Relaxed crystal structures

Zr3In2N2 (P63/mmc), relaxed in r2SCAN:
{"group": "P6_3/mmc", "cell": {"a": 3.263, "c": 25.248}, "sites": [["Zr", "2c", "1/3", "2/3", 0.25], ["Zr", "4f", "2/3", "1/3", 0.1456], ["N", "4e", 0, 0, 0.195], ["In", "4f", "1/3", "2/3", 0.0489]]}

LiIrIn2 (Fm-3m), relaxed in PBEsol:
{"group": "Fm-3m", "cell": {"a": 6.445}, "sites": [["Ir", "4a", 0, 0, 0], ["Li", "4b", 0.5, 0.5, 0.5], ["In", "8c", 0.25, 0.25, 0.25]]}

Ti2InBi (P4/nmm), relaxed in r2SCAN:
{"group": "P4/nmm", "origin": 2, "cell": {"a": 4.176, "c": 11.224}, "sites": [["Ti", "4f", 0.75, 0.25, 0.3029], ["In", "2c", 0.25, 0.25, 0.5003], ["Bi", "2c", 0.25, 0.25, 0.1217]]}

Ti2InBi (P4/nmm), no spin, relaxed in r2SCAN:
{"group": "P4/nmm", "origin": 2, "cell": {"a": 4.163, "c": 11.044}, "sites": [["Ti", "4f", 0.75, 0.25, 0.3032], ["In", "2c", 0.25, 0.25, 0.4993], ["Bi", "2c", 0.25, 0.25, 0.1206]]}

In2ZrN2 (P-3m1), relaxed in r2SCAN:
{"group": "P-3m1", "cell": {"a": 3.305, "c": 9.991}, "sites": [["Zr", "1a", 0, 0, 0], ["N", "2d", "1/3", "2/3", 0.1107], ["In", "2d", "1/3", "2/3", 0.3202]]}

In2ZrN2 (P-3m1), relaxed in r2SCAN:
{"group": "P-3m1", "cell": {"a": 3.286, "c": 9.389}, "sites": [["Zr", "1a", 0, 0, 0], ["N", "2d", "1/3", "2/3", 0.1251], ["In", "2d", "2/3", "1/3", 0.3082]]}

LiCaPtIn (F-43m), relaxed in r2SCAN:
{"group": "F-43m", "cell": {"a": 6.787}, "sites": [["In", "4a", 0, 0, 0], ["Ca", "4b", 0.5, 0.5, 0.5], ["Pt", "4c", 0.25, 0.25, 0.25], ["Li", "4d", 0.75, 0.75, 0.75]]}

LiCaPtIn (Cmc21), relaxed in r2SCAN:
{"group": "Cmc2_1", "cell": {"a": 4.28, "b": 10.09, "c": 8.061}, "sites": [["Ca", "4a", 0, 0.4446, 0.25], ["Pt", "4a", 0, 0.7348, 0.2416], ["In", "4a", 0, 0.1562, 0.0519], ["Li", "4a", 0, 0.1608, 0.4328]]}

Li3YPt2In2 (P-4m2), relaxed in PBEsol:
{"group": "P-4m2", "cell": {"a": 4.629, "c": 6.52}, "sites": [["Y", "1a", 0, 0, 0], ["Li", "1c", 0.5, 0.5, 0.5], ["In", "1b", 0.5, 0.5, 0], ["In", "1d", 0, 0, 0.5], ["Pt", "2g", 0, 0.5, 0.2556], ["Li", "2g", 0, 0.5, 0.7026]]}

Li3YPt2In2 (R3m), relaxed in PBEsol:
{"group": "R3m", "cell": {"a": 4.599, "c": 22.912}, "sites": [["Y", "3a", 0, 0, 0], ["Pt", "3a", 0, 0, 0.1239], ["In", "3a", 0, 0, 0.2452], ["Li", "3a", 0, 0, 0.4006], ["Li", "3a", 0, 0, 0.5071], ["Pt", "3a", 0, 0, 0.6222], ["In", "3a", 0, 0, 0.7522], ["Li", "3a", 0, 0, 0.8666]]}

Li3YPt2In2 (R3m), relaxed in r2SCAN:
{"group": "R3m", "cell": {"a": 4.614, "c": 23.331}, "sites": [["Y", "3a", 0, 0, 0], ["Pt", "3a", 0, 0, 0.1237], ["In", "3a", 0, 0, 0.2439], ["Li", "3a", 0, 0, 0.4061], ["Li", "3a", 0, 0, 0.5092], ["Pt", "3a", 0, 0, 0.6213], ["In", "3a", 0, 0, 0.7524], ["Li", "3a", 0, 0, 0.866]]}

YbPtAuIn (F-43m), relaxed in PBEsol:
{"group": "F-43m", "cell": {"a": 6.765}, "sites": [["In", "4a", 0, 0, 0], ["Yb", "4b", 0.5, 0.5, 0.5], ["Pt", "4c", 0.25, 0.25, 0.25], ["Au", "4d", 0.75, 0.75, 0.75]]}

YbPdAuIn (F-43m), relaxed in PBEsol:
{"group": "F-43m", "cell": {"a": 6.767}, "sites": [["In", "4a", 0, 0, 0], ["Yb", "4b", 0.5, 0.5, 0.5], ["Pd", "4c", 0.25, 0.25, 0.25], ["Au", "4d", 0.75, 0.75, 0.75]]}

Li3YPt2In2 (R-3m), relaxed in r2SCAN:
{"group": "R-3m", "cell": {"a": 4.668, "c": 23.852}, "sites": [["Y", "3a", 0, 0, 0], ["Li", "6c", 0, 0, 0.1256], ["In", "6c", 0, 0, 0.2566], ["Pt", "6c", 0, 0, 0.3956], ["Li", "3b", 0, 0, 0.5]]}

Li3LaPt2In2 (R-3m), relaxed in r2SCAN:
{"group": "R-3m", "cell": {"a": 4.599, "c": 26.34}, "sites": [["La", "3a", 0, 0, 0], ["Li", "6c", 0, 0, 0.1244], ["In", "6c", 0, 0, 0.2433], ["Pt", "6c", 0, 0, 0.4038], ["Li", "3b", 0, 0, 0.5]]}
